Relaxed structures: Pd(111) on MgTiO3(0001) (ilmenite structure)

The metal film is strained to fit the substrate, and the learned potential PET-MAD placed it. DFT then relaxed the substrate's upper half and the film's two nearest planes, with the rest of the film rigid.

The substrate's slab alone (16 Mg, 48 O and 16 Ti atoms), relaxed in r2SCAN+rVV10:
80
Lattice="10.0866 0 0 5.0433 8.7353 0 0 0 27.5273" pbc="T T F"
Mg 2.519 1.453 5.5
Mg 7.562 1.453 5.5
Mg 5.041 5.821 5.5
Mg 10.084 5.821 5.5
O 5.7 1.501 5.789
O 10.744 1.501 5.789
O 3.491 3.042 5.79
O 8.534 3.042 5.79
O 5.932 4.185 5.789
O 10.975 4.185 5.789
O 8.222 5.869 5.789
O 13.265 5.869 5.789
O 6.013 7.41 5.79
O 11.056 7.41 5.79
O 8.453 8.553 5.789
O 13.497 8.553 5.789
Ti 2.52 4.366 6.62
Ti 7.563 4.366 6.62
Ti 5.041 8.733 6.62
Ti 10.085 8.733 6.62
Ti 5.042 2.91 7.114
Ti 10.085 2.91 7.114
Ti 7.563 7.278 7.114
Ti 12.607 7.278 7.114
O 4.322 1.392 7.987
O 9.365 1.392 7.987
O 6.716 3.046 7.987
O 11.76 3.046 7.987
O 4.088 4.293 7.987
O 9.131 4.293 7.987
O 6.844 5.76 7.987
O 11.887 5.76 7.987
O 9.238 7.413 7.987
O 14.281 7.413 7.987
O 6.609 8.661 7.987
O 11.653 8.661 7.987
Mg 2.522 1.456 8.915
Mg 7.565 1.456 8.915
Mg 5.043 5.824 8.915
Mg 10.086 5.824 8.915
Mg 0 0 9.471
Mg 5.043 0 9.464
Mg 2.521 4.368 9.464
Mg 7.565 4.367 9.464
O 3.244 0.062 10.417
O 8.281 0.062 10.409
O 0.956 1.532 10.409
O 5.994 1.524 10.418
O 3.366 2.782 10.418
O 8.411 2.779 10.417
O 5.769 4.429 10.418
O 10.813 4.43 10.419
O 3.473 5.894 10.418
O 8.517 5.891 10.419
O 5.892 7.141 10.409
O 10.93 7.149 10.418
Ti 5.044 2.912 11.29
Ti 10.088 2.91 11.289
Ti 7.562 7.279 11.288
Ti 12.608 7.282 11.289
Ti 2.518 1.454 11.784
Ti 7.568 1.453 11.784
Ti 5.044 5.828 11.784
Ti 10.086 5.824 11.788
O 4.149 1.637 12.611
O 9.201 1.629 12.61
O 6.595 2.775 12.61
O 11.634 2.775 12.615
O 4.388 4.324 12.612
O 9.428 4.319 12.613
O 6.674 6.008 12.615
O 11.719 6.006 12.613
O 9.113 7.147 12.613
O 14.162 7.154 12.61
O 6.897 8.687 12.61
O 11.953 8.688 12.615
Mg 5.045 0.001 12.879
Mg 2.522 4.366 12.873
Mg 7.564 4.369 12.878
Mg 0 0 12.963

The substrate's slab alone (16 Mg, 48 O and 16 Ti atoms), relaxed in r2SCAN+rVV10:
80
Lattice="10.0866 0 0 5.0433 8.7353 0 0 0 27.5273" pbc="T T F"
Mg 2.519 1.453 5.5
Mg 7.562 1.453 5.5
Mg 5.041 5.821 5.5
Mg 10.084 5.821 5.5
O 5.7 1.501 5.789
O 10.744 1.501 5.789
O 3.491 3.042 5.79
O 8.534 3.042 5.79
O 5.932 4.185 5.789
O 10.975 4.185 5.789
O 8.222 5.869 5.789
O 13.265 5.869 5.789
O 6.013 7.41 5.79
O 11.056 7.41 5.79
O 8.453 8.553 5.789
O 13.497 8.553 5.789
Ti 2.52 4.366 6.62
Ti 7.563 4.366 6.62
Ti 5.041 8.733 6.62
Ti 10.085 8.733 6.62
Ti 5.042 2.91 7.114
Ti 10.085 2.91 7.114
Ti 7.563 7.278 7.114
Ti 12.607 7.278 7.114
O 4.322 1.392 7.987
O 9.365 1.392 7.987
O 6.716 3.046 7.987
O 11.76 3.046 7.987
O 4.088 4.293 7.987
O 9.131 4.293 7.987
O 6.844 5.76 7.987
O 11.887 5.76 7.987
O 9.238 7.413 7.987
O 14.281 7.413 7.987
O 6.609 8.661 7.987
O 11.653 8.661 7.987
Mg 2.522 1.456 8.915
Mg 7.565 1.456 8.915
Mg 5.043 5.824 8.915
Mg 10.086 5.824 8.915
Mg -0.001 0 9.464
Mg 5.043 0 9.464
Mg 2.521 4.367 9.464
Mg 7.564 4.367 9.464
O 3.244 0.061 10.415
O 8.287 0.061 10.415
O 0.952 1.526 10.415
O 5.995 1.526 10.415
O 3.366 2.779 10.414
O 8.41 2.779 10.414
O 5.766 4.429 10.415
O 10.809 4.429 10.415
O 3.474 5.894 10.415
O 8.517 5.894 10.415
O 5.888 7.146 10.414
O 10.931 7.146 10.414
Ti 5.042 2.911 11.287
Ti 10.086 2.911 11.287
Ti 7.564 7.279 11.287
Ti 12.607 7.279 11.287
Ti 2.52 1.455 11.784
Ti 7.564 1.455 11.784
Ti 5.042 5.823 11.784
Ti 10.085 5.823 11.784
O 4.152 1.636 12.611
O 9.195 1.636 12.611
O 6.592 2.778 12.611
O 11.635 2.778 12.611
O 4.383 4.32 12.611
O 9.426 4.32 12.611
O 6.673 6.004 12.611
O 11.717 6.004 12.611
O 9.113 7.145 12.611
O 14.156 7.145 12.611
O 6.905 8.687 12.611
O 11.948 8.687 12.611
Mg -0.001 -0.001 12.899
Mg 5.042 -0.001 12.899
Mg 2.52 4.367 12.899
Mg 7.564 4.367 12.899

The strained film alone (52 Pd atoms), relaxed in r2SCAN+rVV10:
52
Lattice="10.0866 0 0 5.0433 8.7353 0 0 0 27.5273" pbc="T T F"
Pd 8.411 0.28 15.182
Pd 1.04 0.952 15.182
Pd 3.756 1.624 15.182
Pd 6.471 2.296 15.182
Pd 9.187 2.968 15.182
Pd 11.903 3.64 15.182
Pd 4.532 4.312 15.182
Pd 7.247 4.984 15.182
Pd 9.963 5.656 15.182
Pd 12.678 6.328 15.182
Pd 5.308 7 15.182
Pd 8.023 7.672 15.182
Pd 10.739 8.344 15.182
Pd 4.143 0.056 17.414
Pd 6.858 0.728 17.414
Pd 9.574 1.4 17.414
Pd 2.203 2.072 17.414
Pd 4.918 2.744 17.414
Pd 7.634 3.416 17.414
Pd 10.35 4.088 17.414
Pd 2.979 4.76 17.414
Pd 5.694 5.432 17.414
Pd 8.41 6.104 17.414
Pd 11.126 6.775 17.414
Pd 13.841 7.447 17.414
Pd 6.47 8.119 17.414
Pd 2.591 0.505 19.61
Pd 5.306 1.176 19.61
Pd 8.022 1.848 19.61
Pd 10.738 2.52 19.61
Pd 3.367 3.192 19.61
Pd 6.082 3.864 19.61
Pd 8.798 4.536 19.61
Pd 11.514 5.208 19.61
Pd 4.143 5.88 19.61
Pd 6.858 6.552 19.61
Pd 9.574 7.224 19.61
Pd 12.289 7.896 19.61
Pd 15.005 8.568 19.61
Pd 8.41 0.281 21.856
Pd 1.039 0.953 21.856
Pd 3.755 1.624 21.856
Pd 6.47 2.296 21.856
Pd 9.186 2.968 21.856
Pd 11.901 3.64 21.856
Pd 4.531 4.312 21.856
Pd 7.246 4.984 21.856
Pd 9.962 5.656 21.856
Pd 12.677 6.328 21.856
Pd 5.306 7 21.856
Pd 8.022 7.672 21.856
Pd 10.738 8.344 21.856
